Relaxed point defects in Ca5Ga6O14 (Cmc21)

Each is one defect in a periodic cell, named by the atoms that it adds and removes. Nearby atoms may have rearranged, and its site needn't be the most stable one. Unless it was free, the lattice is the bulk crystal's, which may come from another functional.

One interstitial Fe atom (Ca20FeGa24O56, charge +2, atomic moments summing to 3.9 μB), loosely relaxed in r2SCAN:
101
Lattice="0 -11.2692 0 11.4901 0 0 5.745 -5.6346 10.4729" pbc="T T T"
Ca 1.659 -7.695 0.456
Ca 9.83 -7.694 0.455
Ca 4.144 -2.072 0.459
Ca 7.344 -2.072 0.459
O 5.743 -11.413 1.116
O 11.49 -5.808 1.062
O 11.488 -8.986 1.359
O 5.744 -3.399 1.396
O 2.781 -11.536 1.606
O 8.704 -11.535 1.607
O 11.487 -1.162 1.611
O 3.331 -8.728 1.704
O 8.157 -8.727 1.701
O 2.956 -5.929 1.701
O 8.534 -5.929 1.698
O 2.451 -3.098 1.657
O 9.037 -3.097 1.656
O 5.744 -6.764 1.871
Ga 1.648 -1.538 2.28
Ga 9.837 -1.536 2.281
Ga 4.092 -7.217 2.507
Ga 7.397 -7.216 2.506
Ga 2.841 -10.115 2.82
Ga 8.641 -10.114 2.819
Ga 11.491 -5.776 2.845
Ga 2.92 -4.464 2.83
Ga 8.571 -4.464 2.827
Ga 5.742 -11.281 2.919
Ga 11.484 -9.077 3.168
Ga 5.745 -3.401 3.213
O 5.746 -12.927 3.847
O 10.173 -4.741 3.8
O 12.807 -4.741 3.802
Fe 11.489 -3.1 3.78
O 4.294 -10.55 3.859
O 7.188 -10.547 3.859
O 11.489 -7.323 3.854
O 10.052 -9.941 3.96
O 12.919 -9.94 3.958
O 4.264 -4.183 4.02
O 7.225 -4.188 4.017
O 9.981 -13.178 4.129
O 12.995 -13.178 4.128
O 3.88 -7.322 4.316
O 7.611 -7.322 4.315
Ca 3.954 -12.421 5.22
Ca 7.539 -12.419 5.219
Ca 9.655 -6.771 5.213
Ca 13.325 -6.77 5.214
Ca 11.488 -11.499 5.32
Ca 5.747 -5.965 5.256
Ca 4.116 -9.204 5.722
Ca 7.376 -9.204 5.722
Ca 9.842 -3.689 5.97
Ca 13.138 -3.687 5.969
O 5.746 -11.225 6.343
O 11.49 -5.487 6.375
O 5.746 -7.897 6.629
O 11.489 -13.509 6.666
O 8.851 -10.992 6.799
O 14.131 -10.99 6.799
O 8.195 -13.77 6.942
O 14.784 -13.769 6.944
O 9.028 -8.137 6.929
O 13.953 -8.136 6.93
O 8.432 -5.334 6.859
O 14.545 -5.333 6.861
O 11.49 -9.945 7.028
O 5.744 -4.393 7.049
Ga 7.383 -15.267 7.728
Ga 15.596 -15.267 7.728
Ga 9.835 -9.63 7.712
Ga 13.145 -9.628 7.711
Ga 8.71 -12.36 8.055
Ga 14.271 -12.357 8.055
Ga 8.533 -6.749 8.065
Ga 14.448 -6.748 8.067
Ga 5.747 -11.293 8.154
Ga 11.491 -5.678 8.184
Ga 11.49 -13.497 8.494
Ga 5.747 -7.891 8.452
O 11.491 -15.266 9.048
O 7.209 -12.009 9.055
O 15.774 -12.008 9.054
O 5.746 -9.638 9.058
O 10.033 -6.387 9.073
O 12.947 -6.389 9.073
O 7.187 -7.044 9.245
O 15.797 -7.043 9.244
O 10.031 -12.683 9.273
O 12.949 -12.68 9.271
O 7.604 -15.208 9.527
O 15.376 -15.208 9.527
O 9.648 -9.593 9.52
O 13.333 -9.592 9.519
Ca 5.745 -16.515 10.351
Ca 9.682 -15.758 10.439
Ca 13.297 -15.759 10.439
Ca 7.577 -10.14 10.413
Ca 15.405 -10.139 10.412
Ca 11.491 -10.941 10.464

One interstitial Fe atom (Ca20FeGa24O56, charge +4, atomic moments summing to 3.8 μB), loosely relaxed in r2SCAN:
101
Lattice="0 -11.2692 0 11.4901 0 0 5.745 -5.6346 10.4729" pbc="T T T"
Ca 11.342 -10.97 0.037
Ca 5.891 -5.422 0.041
Ca 9.8 -7.625 0.404
Ca 7.611 -1.901 0.426
Ca 1.601 -7.709 0.496
Ca 4.34 -2.058 0.522
O 11.35 -5.724 1.128
O 5.907 -11.514 1.152
O 11.44 -9.003 1.303
O 8.255 -5.887 1.488
O 2.877 -11.587 1.565
O 8.995 -11.516 1.623
O 3.314 -8.75 1.672
O 2.927 -5.95 1.677
O 6.242 -3.551 1.691
O 2.598 -3.093 1.672
O 9.139 -3.085 1.723
O 8.227 -8.743 1.754
O 11.611 -1.272 1.777
O 5.714 -6.814 2.052
Ga 7.413 -7.266 2.433
Ga 7.97 -4.308 2.377
Ga 1.783 -1.587 2.431
Ga 4.006 -7.255 2.519
Ga 9.985 -1.609 2.518
Ga 2.949 -10.199 2.785
Ga 8.823 -10.141 2.849
Ga 2.753 -4.521 2.821
Ga 5.891 -11.272 2.949
Ga 11.296 -5.654 2.925
Ga 11.644 -9.031 3.082
Ga 5.591 -3.376 3.418
O 4.458 -10.446 3.824
O 11.608 -7.283 3.759
O 9.653 -5.054 3.845
O 12.655 -4.678 3.816
O 5.846 -12.924 3.931
O 7.336 -10.525 3.88
O 13.069 -9.83 3.945
O 10.193 -9.759 4.018
O 7.082 -4.426 4.103
O 4.067 -4.139 4.081
O 13.517 -12.803 4.24
O 9.828 -12.945 4.327
O 7.948 -7.264 4.314
O 3.702 -7.226 4.308
Fe 8.307 -5.627 4.875
Ca 7.747 -12.388 5.248
Ca 13.228 -6.541 5.214
Ca 4.074 -12.264 5.279
Ca 11.755 -11.485 5.273
Ca 5.116 -5.85 5.488
Ca 3.819 -9.121 5.623
Ca 10.378 -7.917 5.563
Ca 13.424 -3.349 5.575
Ca 10.21 -3.493 5.676
Ca 7.148 -9.319 5.86
O 5.797 -11.152 6.385
O 11.284 -5.749 6.353
O 11.755 -13.473 6.615
O 5.506 -7.867 6.569
O 8.186 -5.429 6.676
O 13.938 -10.894 6.839
O 14.661 -5.283 6.832
O 8.44 -13.881 6.916
O 8.798 -11.007 6.923
O 11.339 -9.602 6.94
O 13.763 -8.018 6.891
O 5.719 -4.098 6.937
O 14.852 -13.63 6.977
O 8.763 -8.268 7.109
Ga 7.342 -15.171 7.694
Ga 13.007 -9.495 7.749
Ga 15.593 -15.126 7.769
Ga 9.747 -9.71 7.884
Ga 14.369 -6.689 8.04
Ga 8.751 -12.456 8.095
Ga 14.25 -12.248 8.076
Ga 8.409 -6.76 8.08
Ga 5.81 -11.272 8.184
Ga 11.396 -5.665 8.156
Ga 11.582 -13.528 8.431
Ga 5.615 -7.874 8.399
O 11.377 -15.265 9.014
O 5.942 -9.582 9.025
O 7.233 -12.08 9.083
O 15.77 -11.866 9.05
O 6.899 -6.739 9.062
O 9.911 -6.389 9.057
O 12.896 -6.28 9.055
O 10.201 -12.561 9.184
O 13.046 -12.826 9.338
O 15.567 -7.3 9.287
O 7.608 -15.167 9.469
O 15.361 -15.239 9.546
O 13.265 -9.563 9.543
O 9.779 -9.598 9.684
Ca 9.601 -15.774 10.408
Ca 13.244 -15.648 10.415
Ca 15.523 -9.963 10.355
Ca 7.647 -10.159 10.464

One interstitial Fe atom (Ca20FeGa24O56, atomic moments summing to 2.1 μB), loosely relaxed in r2SCAN:
101
Lattice="0 -11.2692 0 11.4901 0 0 5.745 -5.6346 10.4729" pbc="T T T"
Ca 7.517 -10.132 0.014
Ca 5.73 -5.347 0.01
Ca 9.866 -7.731 0.438
Ca 1.641 -7.724 0.451
Ca 4.171 -2.086 0.516
Ca 7.376 -2.092 0.52
O 5.736 -11.424 1.094
O 11.568 -5.808 1.053
O 11.499 -9.061 1.338
O 8.554 -5.996 1.447
O 5.787 -3.463 1.478
O 2.692 -11.599 1.562
O 8.768 -11.58 1.627
O 3.14 -5.924 1.587
O 3.277 -8.788 1.679
O 8.216 -8.754 1.738
O 5.756 -7.012 1.724
O 2.472 -3.146 1.677
O 9.086 -3.127 1.663
O 11.505 -1.281 1.717
Ga 7.429 -7.196 2.392
Ga 1.648 -1.651 2.439
Ga 4.108 -7.305 2.451
Ga 9.871 -1.618 2.458
Ga 8.631 -4.584 2.71
Ga 2.79 -10.202 2.786
Ga 8.677 -10.181 2.844
Ga 11.595 -5.64 2.848
Ga 3.028 -4.516 2.804
Ga 5.736 -11.314 2.906
Ga 11.473 -9.051 3.154
Ga 5.933 -3.546 3.338
O 10.188 -4.844 3.746
O 5.744 -12.963 3.757
O 4.261 -10.604 3.815
O 7.152 -10.502 3.835
O 11.533 -7.3 3.753
O 13.037 -4.965 3.819
O 12.908 -9.903 3.952
O 9.99 -9.725 4.022
O 4.274 -4.13 4.086
O 13.33 -12.995 4.249
O 3.792 -7.419 4.248
O 9.776 -12.786 4.268
O 7.595 -7.07 4.261
Fe 7.421 -5.22 4.55
O 7.581 -3.458 4.608
Ca 3.961 -12.564 5.122
Ca 7.573 -12.468 5.163
Ca 11.586 -11.566 5.241
Ca 13.25 -6.869 5.184
Ca 9.832 -6.799 5.191
Ca 5.031 -5.967 5.518
Ca 9.834 -3.446 5.579
Ca 4.048 -9.351 5.705
Ca 7.355 -9.22 5.72
Ca 13.1 -3.601 5.661
O 5.705 -11.181 6.328
O 11.532 -5.578 6.351
O 11.519 -13.526 6.604
O 5.646 -7.958 6.588
O 8.39 -5.315 6.724
O 14.101 -11.001 6.806
O 14.62 -5.407 6.835
O 14.728 -13.826 6.926
O 8.724 -10.887 6.877
O 13.935 -8.179 6.936
O 9.013 -8.105 6.887
O 8.299 -13.738 6.995
O 11.46 -9.953 6.999
O 5.72 -4.346 7.115
Ga 7.415 -15.221 7.675
Ga 13.105 -9.661 7.722
Ga 9.821 -9.586 7.706
Ga 15.549 -15.258 7.773
Ga 14.272 -12.389 8.021
Ga 8.509 -6.697 7.989
Ga 8.721 -12.312 8.065
Ga 5.766 -11.307 8.13
Ga 14.398 -6.796 8.083
Ga 11.473 -5.647 8.162
Ga 11.492 -13.524 8.423
Ga 5.716 -7.923 8.411
O 15.787 -12.042 9.019
O 5.782 -9.653 9.044
O 10 -6.385 9.035
O 11.465 -15.266 9.062
O 7.199 -12.037 9.069
O 7.141 -7.012 9.14
O 12.921 -6.382 9.087
O 12.951 -12.715 9.228
O 10.096 -12.608 9.218
O 15.763 -7.115 9.241
O 7.61 -15.24 9.492
O 13.32 -9.591 9.526
O 9.67 -9.545 9.522
O 15.335 -15.268 9.562
Ca 5.771 -16.622 10.418
Ca 9.649 -15.803 10.43
Ca 7.6 -10.157 10.425
Ca 15.432 -10.145 10.38

One interstitial Fe atom (Ca20FeGa24O56, charge -2), loosely relaxed in r2SCAN:
101
Lattice="0 -11.2692 0 11.4901 0 0 5.745 -5.6346 10.4729" pbc="T T T"
Ca 5.71 -5.278 0.003
Ca 9.674 -4.53 0.009
Ca 11.569 -10.949 0.147
Ca 7.599 -10.105 0.121
Ca 1.643 -7.651 0.492
Ca 4.062 -1.995 0.474
Ca 7.422 -2.029 0.525
Ca 9.925 -7.695 0.628
O 5.58 -11.414 1.066
O 11.592 -5.782 1.094
O 5.681 -3.307 1.324
O 2.443 -11.458 1.545
O 11.617 -9.03 1.524
O 3.173 -5.849 1.549
O 9.191 -3.027 1.506
O 3.345 -8.713 1.656
O 5.809 -6.904 1.69
O 8.643 -5.845 1.702
O 2.393 -3.079 1.687
O 8.585 -11.486 1.814
O 8.196 -8.633 1.765
O 11.353 -1.231 1.933
Ga 4.178 -7.218 2.424
Ga 7.442 -7.039 2.536
Ga 1.546 -1.605 2.484
Ga 9.662 -1.514 2.719
Ga 2.673 -10.06 2.771
Ga 2.929 -4.487 2.806
Ga 5.599 -11.26 2.867
Ga 11.44 -5.628 2.901
Ga 8.567 -4.236 2.855
Ga 8.591 -9.974 3.057
Ga 5.755 -3.404 3.154
Ga 11.254 -9.168 3.392
O 6.897 -4.762 3.591
O 5.749 -12.922 3.772
O 4.075 -10.701 3.795
O 6.812 -10.262 3.777
O 11.267 -7.267 3.776
O 12.984 -5.039 3.808
O 10.136 -4.697 3.837
O 8.441 -2.585 3.839
O 4.205 -4.036 4.028
O 13.084 -9.491 4.127
O 3.932 -7.296 4.229
O 13.433 -13.046 4.26
O 7.568 -7.258 4.35
O 10.061 -12.088 4.557
Fe 9.829 -10.218 4.958
Ca 7.567 -12.206 5.063
Ca 13.189 -7.064 5.053
Ca 4.011 -12.595 5.171
Ca 9.601 -6.516 5.177
Ca 5.59 -5.883 5.241
Ca 12.158 -11.558 5.417
Ca 9.881 -3.132 5.518
Ca 4.082 -9.263 5.607
Ca 7.273 -9.056 5.666
Ca 13.218 -3.777 5.728
O 5.694 -11.117 6.357
O 11.665 -5.615 6.382
O 11.685 -13.562 6.628
O 5.631 -7.835 6.626
O 14.101 -11.005 6.848
O 8.852 -10.771 6.756
O 14.716 -5.325 6.846
O 8.207 -13.6 6.873
O 14.009 -8.15 6.949
O 9.043 -8.025 6.867
O 8.537 -5.152 6.859
O 14.783 -13.806 6.989
O 5.8 -4.222 7.005
O 11.497 -9.891 7.061
Ga 7.45 -15.111 7.685
Ga 9.856 -9.456 7.741
Ga 15.659 -15.254 7.804
Ga 13.173 -9.598 7.764
Ga 8.747 -12.22 7.969
Ga 14.475 -6.711 8.037
Ga 8.557 -6.614 8.004
Ga 14.33 -12.392 8.091
Ga 5.754 -11.235 8.159
Ga 11.553 -5.619 8.18
Ga 11.559 -13.51 8.44
Ga 5.729 -7.835 8.443
O 7.267 -11.918 9.025
O 10.061 -6.359 9.038
O 11.523 -15.234 9.108
O 10.115 -12.567 9.115
O 15.836 -12.035 9.089
O 5.745 -9.582 9.072
O 13.01 -6.334 9.106
O 7.215 -6.992 9.176
O 15.823 -6.958 9.246
O 12.96 -12.631 9.26
O 7.617 -15.114 9.501
O 9.602 -9.506 9.522
O 15.443 -15.185 9.611
O 13.333 -9.578 9.558
Ca 9.664 -15.737 10.41
Ca 7.551 -10.097 10.447

One interstitial Fe atom (Ca20FeGa24O56, charge -4), loosely relaxed in r2SCAN:
101
Lattice="0 -11.2692 0 11.4901 0 0 5.745 -5.6346 10.4729" pbc="T T T"
Ca 0.134 -11.048 0.003
Ca 1.738 -7.616 0.435
Ca 5.249 -5.203 0.42
Ca 7.414 -2.309 0.377
Ca 9.948 -7.866 0.458
Ca 4.022 -1.843 0.522
O 5.55 -11.239 1.126
O 11.644 -5.789 1.124
O 11.605 -9.094 1.384
O 8.452 -6.206 1.4
O 5.621 -3.143 1.416
O 8.731 -11.724 1.61
O 2.477 -11.639 1.632
O 8.095 -8.841 1.593
O 3.21 -8.802 1.728
O 3.378 -5.983 1.69
O 8.992 -3.327 1.674
O 11.427 -1.55 1.695
O 2.486 -3.18 1.771
Ga 6.976 -7.354 2.415
Ga 4.399 -7.515 2.534
Ga 9.775 -1.815 2.46
Ga 1.55 -1.748 2.559
Ga 8.59 -10.216 2.737
Ga 2.691 -10.218 2.797
O 6.418 -5.388 2.757
Ga 8.244 -4.715 2.764
Ga 5.609 -11.289 2.934
Ga 11.446 -5.658 2.921
Ga 2.995 -4.603 2.895
Ga 11.449 -9.078 3.2
Ga 5.795 -3.458 3.253
O 9.866 -5.061 3.718
O 5.525 -12.923 3.821
O 7.144 -10.645 3.793
O 11.508 -7.33 3.812
O 12.899 -4.895 3.832
O 4.156 -10.565 3.873
O 9.91 -9.797 3.944
O 12.806 -10.018 3.992
O 4.273 -4.159 4.114
O 7.502 -3.537 4.125
O 7.606 -7.489 4.196
O 9.752 -12.938 4.272
O 3.906 -7.357 4.319
O 13.203 -13.028 4.373
Ca 7.492 -12.638 5.042
Ca 9.615 -6.896 5.109
Ca 5.791 -6.044 5.137
Ca 13.329 -6.774 5.201
Ca 3.829 -12.497 5.301
Ca 11.376 -11.606 5.423
Ca 9.721 -3.617 5.603
Ca 7.483 -9.358 5.666
Ca 4.111 -9.267 5.75
Ca 12.976 -3.6 5.868
O 5.899 -11.182 6.31
O 11.358 -5.506 6.291
O 5.863 -8.011 6.531
O 13.846 -8.257 6.737
O 11.309 -13.513 6.796
O 9.093 -11.085 6.845
O 8.29 -5.449 6.757
O 8.115 -13.83 6.911
O 9.115 -8.222 6.931
O 14.316 -5.438 6.924
O 5.666 -4.396 6.898
O 14.742 -13.932 6.988
O 14.36 -11.082 7.034
O 11.653 -9.982 7.185
Ga 7.293 -15.344 7.643
Ga 15.527 -4.246 7.739
Ga 9.972 -9.674 7.779
Ga 8.796 -12.501 8.019
Ga 13.346 -9.752 7.966
Ga 8.571 -6.795 8.013
Ga 5.847 -11.31 8.113
Ga 14.411 -7.028 8.087
Ga 11.521 -5.636 8.1
Ga 14.32 -12.595 8.262
Ga 5.763 -7.894 8.354
Ga 11.678 -13.354 8.691
O 16.108 -6.537 8.788
O 11.688 -15.274 8.981
O 16.062 -12.236 9.038
O 7.375 -11.864 9.044
O 5.721 -9.631 9.009
O 9.993 -6.239 9.03
O 14.494 -8.651 9.123
O 12.845 -6.531 9.054
O 7.312 -7.291 9.248
O 9.822 -13.14 9.392
O 7.523 -15.298 9.455
O 15.419 -15.299 9.56
O 9.613 -9.526 9.564
O 13.019 -10.525 9.771
Ca 9.768 -15.472 10.265
Fe 13.21 -12.341 10.256
Ca 13.339 -15.938 10.388
Ca 15.412 -10.292 10.376
Ca 7.502 -9.933 10.383

One interstitial Fe atom (Ca20FeGa24O56, charge -3, atomic moments summing to 1 μB), relaxed in r2SCAN:
101
Lattice="0 -11.2692 0 11.4901 0 0 5.745 -5.6346 10.4729" pbc="T T T"
Ca 0.169 -11.065 0.013
Ca 7.362 -2.198 0.448
Ca 9.961 -7.885 0.475
Ca 1.722 -7.62 0.477
Ca 5.13 -5.159 0.458
Ca 4.001 -1.842 0.507
O 5.585 -11.274 1.121
O 11.622 -5.786 1.125
O 8.427 -6.226 1.34
O 11.607 -9.099 1.393
O 5.597 -3.144 1.431
O 8.733 -11.724 1.62
O 2.459 -11.632 1.61
O 8.105 -8.85 1.617
O 3.236 -8.805 1.727
O 3.346 -5.999 1.717
O 8.941 -3.327 1.676
O 11.423 -1.593 1.679
O 2.494 -3.188 1.767
Ga 7.012 -7.358 2.437
Ga 4.418 -7.511 2.526
Ga 1.549 -1.754 2.543
Ga 9.773 -1.827 2.455
O 6.438 -5.394 2.745
Ga 2.698 -10.225 2.791
Ga 8.598 -10.226 2.759
Ga 8.233 -4.704 2.79
Ga 5.627 -11.296 2.933
Ga 11.45 -5.663 2.925
Ga 2.991 -4.597 2.907
Ga 11.455 -9.078 3.212
Ga 5.795 -3.457 3.269
O 9.86 -5.07 3.705
O 5.547 -12.923 3.828
O 7.147 -10.641 3.809
O 11.529 -7.33 3.817
O 12.9 -4.903 3.836
O 4.167 -10.576 3.856
O 12.818 -10.023 3.986
O 9.924 -9.808 3.957
O 4.274 -4.164 4.125
O 7.63 -7.48 4.207
O 7.489 -3.554 4.166
O 9.747 -12.946 4.265
O 3.963 -7.372 4.313
O 13.214 -13.032 4.352
Ca 7.499 -12.634 5.065
Ca 9.644 -6.893 5.125
Ca 13.375 -6.791 5.197
Ca 5.828 -6.037 5.16
Ca 3.829 -12.503 5.268
Ca 11.386 -11.594 5.365
Ca 9.722 -3.623 5.597
Ca 7.508 -9.356 5.676
Ca 4.167 -9.279 5.739
Ca 13.006 -3.62 5.83
O 5.883 -11.182 6.327
O 11.373 -5.48 6.295
O 5.892 -7.997 6.546
O 11.354 -13.512 6.743
O 13.913 -8.273 6.735
O 9.06 -11.059 6.849
O 8.31 -5.426 6.764
O 8.148 -13.816 6.94
O 9.11 -8.199 6.935
O 14.34 -5.471 6.938
O 14.77 -13.947 6.97
O 14.325 -11.103 7.013
O 5.688 -4.44 6.956
O 11.618 -9.913 7.069
Ga 7.319 -15.328 7.666
Ga 15.529 -4.263 7.74
Ga 9.968 -9.656 7.765
Ga 13.287 -9.75 7.887
Ga 8.799 -12.464 8.037
Ga 8.578 -6.777 8.014
Ga 5.844 -11.314 8.127
Ga 14.396 -7.074 8.126
Ga 11.527 -5.62 8.1
Ga 14.358 -12.601 8.21
Ga 5.789 -7.889 8.361
Ga 11.695 -13.393 8.587
O 16.062 -6.634 8.885
O 11.697 -15.254 9.003
O 5.699 -9.629 9.014
O 10.001 -6.217 9.033
O 16.034 -12.22 9.056
O 7.365 -11.88 9.072
O 12.845 -6.504 9.059
O 14.304 -8.734 9.181
O 7.316 -7.258 9.257
O 9.944 -13.017 9.364
O 7.564 -15.259 9.48
O 9.58 -9.502 9.547
O 15.422 -15.29 9.558
O 12.717 -10.643 9.593
Fe 13.168 -12.267 10.184
Ca 9.784 -15.481 10.285
Ca 13.368 -15.938 10.397
Ca 15.432 -10.264 10.4
Ca 7.478 -9.929 10.393

One interstitial Fe atom (Ca20FeGa24O56, charge -1, atomic moments summing to 2.9 μB), loosely relaxed in r2SCAN:
101
Lattice="0 -11.2692 0 11.4901 0 0 5.745 -5.6346 10.4729" pbc="T T T"
Ca 7.467 -10.079 0.039
Ca 5.714 -5.307 0.008
Ca 1.649 -7.713 0.414
Ca 4.09 -2.055 0.421
Ca 9.821 -7.694 0.468
Ca 7.346 -2.073 0.521
O 11.563 -5.808 1.03
O 5.716 -11.363 1.067
O 11.514 -9.034 1.283
O 5.649 -3.415 1.362
O 2.697 -11.569 1.503
O 8.524 -5.901 1.527
O 3.145 -5.9 1.554
O 2.384 -3.118 1.61
O 9.146 -3.086 1.594
O 8.689 -11.57 1.657
O 3.32 -8.772 1.661
O 8.208 -8.695 1.818
O 5.768 -6.931 1.772
O 11.493 -1.109 1.759
Ga 4.108 -7.268 2.447
Ga 1.638 -1.598 2.403
Ga 9.862 -1.579 2.437
Ga 7.433 -7.116 2.474
Ga 2.98 -4.472 2.74
Ga 2.868 -10.213 2.759
Ga 11.548 -5.646 2.827
Ga 8.563 -4.43 2.77
Ga 5.827 -11.311 2.877
Ga 8.688 -10.16 2.862
Ga 11.525 -9.073 3.097
Ga 5.946 -3.592 3.207
O 6 -12.997 3.62
O 11.49 -7.322 3.725
O 10.156 -4.854 3.742
O 4.305 -10.711 3.798
O 13.017 -4.979 3.778
O 7.179 -10.474 3.875
O 12.998 -9.843 3.931
O 10.108 -9.877 3.962
O 4.201 -3.986 4.008
O 13.406 -12.981 4.207
O 3.804 -7.394 4.248
O 9.738 -12.945 4.259
O 7.58 -6.872 4.308
Fe 7.347 -4.878 4.75
Ca 4.179 -12.802 5.025
Ca 11.645 -11.585 5.193
Ca 13.229 -6.892 5.152
Ca 9.773 -6.766 5.153
Ca 7.599 -12.575 5.251
Ca 5.057 -5.971 5.576
Ca 13.25 -3.618 5.615
Ca 4.004 -9.436 5.681
O 6.592 -3.45 5.735
Ca 10.028 -3.531 5.661
Ca 7.308 -9.267 5.777
O 5.72 -11.239 6.31
O 11.529 -5.545 6.319
O 11.696 -13.52 6.578
O 5.592 -8.006 6.578
O 8.419 -5.318 6.686
O 14.098 -11.035 6.829
O 9.005 -8.107 6.844
O 14.563 -5.43 6.825
O 14.9 -13.888 6.916
O 8.718 -10.891 6.861
O 13.901 -8.209 6.914
O 8.584 -13.775 7.041
O 11.459 -9.982 6.962
Ga 7.31 -15.174 7.506
Ga 13.093 -9.7 7.72
Ga 9.822 -9.582 7.661
O 5.679 -4.934 7.734
Ga 15.546 -15.369 7.853
Ga 14.34 -12.459 7.983
Ga 8.488 -6.687 7.951
Ga 8.798 -12.309 8.072
Ga 5.777 -11.339 8.116
Ga 14.368 -6.835 8.073
Ga 11.482 -5.632 8.132
Ga 11.56 -13.504 8.398
Ga 5.693 -7.919 8.402
O 11.451 -15.246 9.023
O 15.818 -12.066 9.021
O 7.245 -12.034 9.032
O 5.758 -9.675 8.998
O 9.992 -6.364 8.981
O 12.908 -6.371 9.083
O 13.048 -12.788 9.23
O 10.211 -12.526 9.199
O 15.71 -7.195 9.248
O 7.191 -7.133 9.153
O 7.638 -15.138 9.377
O 13.286 -9.593 9.521
O 9.643 -9.543 9.47
O 15.23 -15.216 9.624
Ca 5.808 -16.551 10.25
Ca 9.612 -15.763 10.345
Ca 7.572 -10.13 10.361
Ca 15.406 -10.147 10.368

One interstitial Fe atom (Ca20FeGa24O56, charge +1, atomic moments summing to 3 μB), loosely relaxed in r2SCAN:
101
Lattice="0 -11.2692 0 11.4901 0 0 5.745 -5.6346 10.4729" pbc="T T T"
Ca 1.658 -7.694 0.455
Ca 9.833 -7.693 0.455
Ca 4.133 -2.066 0.471
Ca 7.354 -2.067 0.472
O 5.743 -11.419 1.121
O 11.49 -5.808 1.062
O 11.489 -8.983 1.36
O 5.744 -3.4 1.391
O 2.759 -11.579 1.617
O 8.728 -11.581 1.618
O 3.313 -8.753 1.703
O 8.177 -8.754 1.703
O 2.982 -5.945 1.67
O 8.508 -5.947 1.669
O 2.478 -3.116 1.659
O 9.009 -3.117 1.659
O 11.488 -1.074 1.682
O 5.745 -6.82 1.842
Ga 1.62 -1.603 2.352
Ga 9.867 -1.604 2.353
Ga 4.091 -7.245 2.495
Ga 7.398 -7.246 2.495
Ga 2.816 -10.157 2.812
Ga 8.672 -10.158 2.812
Ga 2.925 -4.493 2.824
Ga 8.565 -4.495 2.823
Ga 5.744 -11.284 2.926
Ga 11.491 -5.74 2.851
Ga 11.486 -9.057 3.173
Ga 5.745 -3.401 3.21
O 5.746 -12.931 3.849
O 4.292 -10.545 3.848
O 7.195 -10.543 3.847
O 11.488 -7.306 3.846
O 10.142 -4.781 3.8
O 12.84 -4.783 3.802
Fe 11.489 -3.072 3.813
O 10.044 -9.887 3.98
O 12.931 -9.885 3.978
O 4.277 -4.206 4.01
O 7.212 -4.21 4.008
O 9.877 -13.076 4.217
O 13.095 -13.076 4.216
O 3.888 -7.316 4.306
O 7.602 -7.317 4.306
Ca 3.904 -12.427 5.187
Ca 7.587 -12.425 5.186
Ca 9.659 -6.759 5.204
Ca 13.32 -6.76 5.204
Ca 5.746 -5.96 5.245
Ca 11.488 -11.509 5.298
Ca 4.106 -9.207 5.708
Ca 7.385 -9.207 5.707
Ca 9.852 -3.647 5.9
Ca 13.128 -3.647 5.899
O 5.745 -11.201 6.334
O 11.49 -5.492 6.376
O 5.746 -7.901 6.615
O 11.489 -13.497 6.677
O 8.839 -10.978 6.808
O 14.14 -10.977 6.808
O 8.439 -5.326 6.85
O 8.188 -13.765 6.94
O 14.79 -13.765 6.941
O 9.03 -8.132 6.925
O 13.95 -8.131 6.926
O 14.539 -5.327 6.851
O 11.489 -9.95 7.03
O 5.744 -4.403 7.056
Ga 7.389 -15.266 7.721
Ga 15.589 -15.267 7.722
Ga 9.835 -9.624 7.711
Ga 13.144 -9.623 7.71
Ga 14.273 -12.357 8.05
Ga 8.707 -12.358 8.05
Ga 5.746 -11.288 8.142
Ga 8.538 -6.739 8.057
Ga 14.444 -6.74 8.058
Ga 11.492 -5.657 8.183
Ga 5.747 -7.888 8.437
Ga 11.49 -13.499 8.496
O 11.491 -15.26 9.077
O 7.205 -12.007 9.054
O 15.776 -12.006 9.053
O 5.745 -9.632 9.056
O 10.035 -6.385 9.072
O 12.946 -6.386 9.073
O 7.186 -7.041 9.231
O 15.798 -7.041 9.229
O 10.028 -12.677 9.271
O 12.951 -12.674 9.27
O 7.605 -15.211 9.524
O 15.375 -15.211 9.525
O 9.645 -9.588 9.52
O 13.334 -9.588 9.519
Ca 5.745 -16.524 10.37
Ca 9.675 -15.775 10.449
Ca 7.573 -10.139 10.418
Ca 15.407 -10.139 10.417
Ca 13.306 -15.777 10.451
Ca 11.489 -10.943 10.468
